Relaxed structures from a DFT study of CH2C(C)C(C)CHCHC adsorbed on Ru(0001)

They can include metastable forms and reference structures, such as a clean host or a free molecule. Learned potentials proposed many of the starting structures, and made any amorphous part.

A slab (C8H4Ru64), relaxed in rev-vdW-DF2 with the first 32 atoms held:
76
Lattice="10.8425 0 0 -5.4212 9.3898 0 0 0 25" pbc="T T F"
Ru 0 1.565 6
Ru 2.711 1.565 6
Ru 5.421 1.565 6
Ru 8.132 1.565 6
Ru -1.355 3.912 6
Ru 1.355 3.912 6
Ru 4.066 3.912 6
Ru 6.777 3.912 6
Ru -2.711 6.26 6
Ru 0 6.26 6
Ru 2.711 6.26 6
Ru 5.421 6.26 6
Ru -4.066 8.607 6
Ru -1.355 8.607 6
Ru 1.355 8.607 6
Ru 4.066 8.607 6
Ru 1.355 0.783 8.138
Ru 4.066 0.783 8.138
Ru 6.777 0.783 8.138
Ru 9.487 0.783 8.138
Ru 0 3.13 8.138
Ru 2.711 3.13 8.138
Ru 5.421 3.13 8.138
Ru 8.132 3.13 8.138
Ru -1.355 5.477 8.138
Ru 1.355 5.477 8.138
Ru 4.066 5.477 8.138
Ru 6.777 5.477 8.138
Ru -2.711 7.825 8.138
Ru 0 7.825 8.138
Ru 2.711 7.825 8.138
Ru 5.421 7.825 8.138
Ru 2.719 6.23 10.232
Ru 1.352 8.593 10.235
Ru 4.08 8.6 10.245
Ru 0.013 1.567 10.261
Ru 2.705 1.573 10.283
Ru 5.436 1.563 10.282
Ru 8.142 1.564 10.298
Ru -1.35 3.91 10.275
Ru 1.356 3.893 10.277
Ru 4.087 3.902 10.277
Ru 6.777 3.912 10.265
Ru -2.703 6.263 10.268
Ru 0.001 6.269 10.268
Ru 5.426 6.261 10.268
Ru -4.079 8.607 10.288
Ru -1.331 8.602 10.276
Ru 4.025 0.797 12.328
Ru 5.418 3.147 12.328
Ru 2.749 3.157 12.329
Ru 8.12 3.203 12.328
Ru 1.359 5.435 12.318
Ru 4.06 5.448 12.32
Ru -1.335 5.495 12.338
Ru 6.784 5.501 12.329
Ru 2.718 7.743 12.35
Ru -2.713 7.845 12.338
Ru 1.447 0.766 12.407
Ru 9.472 0.805 12.443
Ru 0.002 3.23 12.405
Ru -0.04 7.811 12.436
Ru 5.455 7.781 12.448
Ru 6.776 0.896 12.485
C 0.095 1.661 13.62
C 1.401 8.51 13.635
C 4.019 8.488 13.659
C 8.896 0.132 14.517
C 7.405 0.153 14.474
C 6.613 1.308 14.728
H 5.561 1.181 14.987
C -0.057 1.545 15.054
H 7.098 2.204 15.123
C 9.709 0.852 15.506
H 0.673 2.012 15.722
H 9.461 0.778 16.569

A slab (C8H4Ru64), relaxed in rev-vdW-DF2 with the first 32 atoms held:
76
Lattice="10.8425 0 0 -5.4212 9.3898 0 0 0 25" pbc="T T F"
Ru 0 1.565 6
Ru 2.711 1.565 6
Ru 5.421 1.565 6
Ru 8.132 1.565 6
Ru -1.355 3.912 6
Ru 1.355 3.912 6
Ru 4.066 3.912 6
Ru 6.777 3.912 6
Ru -2.711 6.26 6
Ru 0 6.26 6
Ru 2.711 6.26 6
Ru 5.421 6.26 6
Ru -4.066 8.607 6
Ru -1.355 8.607 6
Ru 1.355 8.607 6
Ru 4.066 8.607 6
Ru 1.355 0.783 8.138
Ru 4.066 0.783 8.138
Ru 6.777 0.783 8.138
Ru 9.487 0.783 8.138
Ru 0 3.13 8.138
Ru 2.711 3.13 8.138
Ru 5.421 3.13 8.138
Ru 8.132 3.13 8.138
Ru -1.355 5.477 8.138
Ru 1.355 5.477 8.138
Ru 4.066 5.477 8.138
Ru 6.777 5.477 8.138
Ru -2.711 7.825 8.138
Ru 0 7.825 8.138
Ru 2.711 7.825 8.138
Ru 5.421 7.825 8.138
Ru 0.021 1.571 10.253
Ru 2.716 1.573 10.261
Ru 5.448 1.564 10.281
Ru 8.122 1.568 10.258
Ru -1.334 3.896 10.279
Ru 1.359 3.907 10.261
Ru 4.071 3.921 10.276
Ru 6.776 3.898 10.276
Ru 2.713 6.248 10.266
Ru -2.712 6.26 10.268
Ru 0.003 6.257 10.265
Ru 5.426 6.266 10.284
Ru -4.049 8.61 10.252
Ru -1.357 8.61 10.264
Ru 1.365 8.608 10.271
Ru 4.059 8.593 10.281
Ru 4.095 0.808 12.324
Ru 2.736 3.142 12.329
Ru 5.384 3.147 12.333
Ru 6.778 5.433 12.327
Ru -1.365 5.467 12.334
Ru 1.338 5.462 12.329
Ru 4.06 5.471 12.327
Ru -0.006 7.842 12.335
Ru 2.669 7.758 12.332
Ru 6.689 0.736 12.423
Ru 9.457 0.742 12.38
Ru 0.022 3.181 12.43
Ru 8.118 3.24 12.399
Ru -2.638 7.777 12.406
Ru 5.357 7.769 12.418
Ru 1.393 0.812 12.452
C 7.995 1.663 13.604
C -3.954 8.599 13.636
C 0.037 1.613 13.677
C 9.975 0.906 14.548
C 5.938 8.157 14.601
C 8.644 1.519 14.904
C 4.786 8.924 14.905
H 6.096 7.228 15.155
H 4.02 8.45 15.528
C 8.162 1.765 16.131
H 7.152 2.153 16.266
H 8.771 1.587 17.019

A slab (C8H4Ru64), relaxed in rev-vdW-DF2 with the first 32 atoms held:
76
Lattice="10.8425 0 0 -5.4212 9.3898 0 0 0 25" pbc="T T F"
Ru 0 1.565 6
Ru 2.711 1.565 6
Ru 5.421 1.565 6
Ru 8.132 1.565 6
Ru -1.355 3.912 6
Ru 1.355 3.912 6
Ru 4.066 3.912 6
Ru 6.777 3.912 6
Ru -2.711 6.26 6
Ru 0 6.26 6
Ru 2.711 6.26 6
Ru 5.421 6.26 6
Ru -4.066 8.607 6
Ru -1.355 8.607 6
Ru 1.355 8.607 6
Ru 4.066 8.607 6
Ru 1.355 0.783 8.138
Ru 4.066 0.783 8.138
Ru 6.777 0.783 8.138
Ru 9.487 0.783 8.138
Ru 0 3.13 8.138
Ru 2.711 3.13 8.138
Ru 5.421 3.13 8.138
Ru 8.132 3.13 8.138
Ru -1.355 5.477 8.138
Ru 1.355 5.477 8.138
Ru 4.066 5.477 8.138
Ru 6.777 5.477 8.138
Ru -2.711 7.825 8.138
Ru 0 7.825 8.138
Ru 2.711 7.825 8.138
Ru 5.421 7.825 8.138
Ru 4.072 3.871 10.218
Ru 6.78 3.894 10.244
Ru 5.431 6.236 10.237
Ru 2.702 6.253 10.235
Ru 0.003 1.576 10.282
Ru 2.71 1.551 10.266
Ru 5.431 1.553 10.278
Ru 8.142 1.553 10.269
Ru -1.353 3.936 10.278
Ru 1.352 3.935 10.279
Ru -2.7 6.253 10.251
Ru 0.009 6.252 10.311
Ru -4.064 8.613 10.27
Ru -1.346 8.614 10.27
Ru 1.377 8.603 10.293
Ru 4.069 8.603 10.298
Ru 1.346 0.839 12.327
Ru 4.08 0.799 12.322
Ru 6.753 0.814 12.328
Ru 9.52 0.863 12.331
Ru 2.706 3.095 12.318
Ru 5.417 3.107 12.315
Ru 8.13 3.11 12.325
Ru -0.002 3.21 12.341
Ru 4.009 5.367 12.336
Ru -0.006 7.873 12.332
Ru 6.802 5.415 12.423
Ru -2.719 7.926 12.361
Ru 5.436 7.903 12.415
Ru -1.361 5.519 12.49
Ru 1.344 5.507 12.484
Ru 2.734 7.971 12.5
C 5.356 5.976 13.576
C 2.828 6.272 13.688
C -2.823 6.361 13.707
C 5.06 7.087 14.42
C 3.561 7.283 14.465
C -3.237 7.468 14.521
C 6.197 7.913 14.7
C 2.871 8.504 14.71
H 3.436 9.387 15.026
H 1.84 8.458 15.062
H -2.514 7.963 15.178
H -4.777 8.845 15.259

A slab (C8H4Ru64), relaxed in rev-vdW-DF2 with the first 32 atoms held:
76
Lattice="10.8425 0 0 -5.4212 9.3898 0 0 0 25" pbc="T T F"
Ru 0 1.565 6
Ru 2.711 1.565 6
Ru 5.421 1.565 6
Ru 8.132 1.565 6
Ru -1.355 3.912 6
Ru 1.355 3.912 6
Ru 4.066 3.912 6
Ru 6.777 3.912 6
Ru -2.711 6.26 6
Ru 0 6.26 6
Ru 2.711 6.26 6
Ru 5.421 6.26 6
Ru -4.066 8.607 6
Ru -1.355 8.607 6
Ru 1.355 8.607 6
Ru 4.066 8.607 6
Ru 1.355 0.783 8.138
Ru 4.066 0.783 8.138
Ru 6.777 0.783 8.138
Ru 9.487 0.783 8.138
Ru 0 3.13 8.138
Ru 2.711 3.13 8.138
Ru 5.421 3.13 8.138
Ru 8.132 3.13 8.138
Ru -1.355 5.477 8.138
Ru 1.355 5.477 8.138
Ru 4.066 5.477 8.138
Ru 6.777 5.477 8.138
Ru -2.711 7.825 8.138
Ru 0 7.825 8.138
Ru 2.711 7.825 8.138
Ru 5.421 7.825 8.138
Ru 0.002 1.574 10.236
Ru 8.111 1.567 10.23
Ru 4.062 8.601 10.243
Ru 2.711 1.555 10.285
Ru 5.415 1.552 10.275
Ru -1.338 3.904 10.269
Ru 1.353 3.899 10.276
Ru 4.084 3.912 10.281
Ru 6.766 3.92 10.277
Ru 5.426 6.246 10.263
Ru -2.705 6.258 10.278
Ru 0.013 6.251 10.268
Ru 2.724 6.269 10.285
Ru -4.064 8.601 10.304
Ru -1.343 8.604 10.265
Ru 1.365 8.599 10.266
Ru 4.089 0.777 12.322
Ru 6.762 0.8 12.323
Ru 5.428 3.083 12.33
Ru 8.097 3.143 12.318
Ru 2.753 3.159 12.33
Ru -1.343 5.452 12.337
Ru 1.379 5.471 12.344
Ru -2.633 7.802 12.329
Ru 0.022 7.804 12.329
Ru 9.418 0.815 12.354
Ru 0.017 3.169 12.434
Ru 4.011 5.405 12.41
Ru 6.868 5.42 12.404
Ru 2.666 7.82 12.444
Ru 5.451 7.828 12.447
Ru 1.459 0.728 12.484
C -0.095 1.574 13.638
C 5.468 6.133 13.618
C 3.99 8.706 13.665
C 0.504 0.549 14.477
C 5.159 8.66 14.52
C 1.901 0.647 14.728
H 2.327 1.617 14.988
C 5.44 6.317 15.054
H -2.992 9.164 15.121
C 5.374 7.594 15.509
H 5.48 5.449 15.719
H 5.428 7.843 16.573
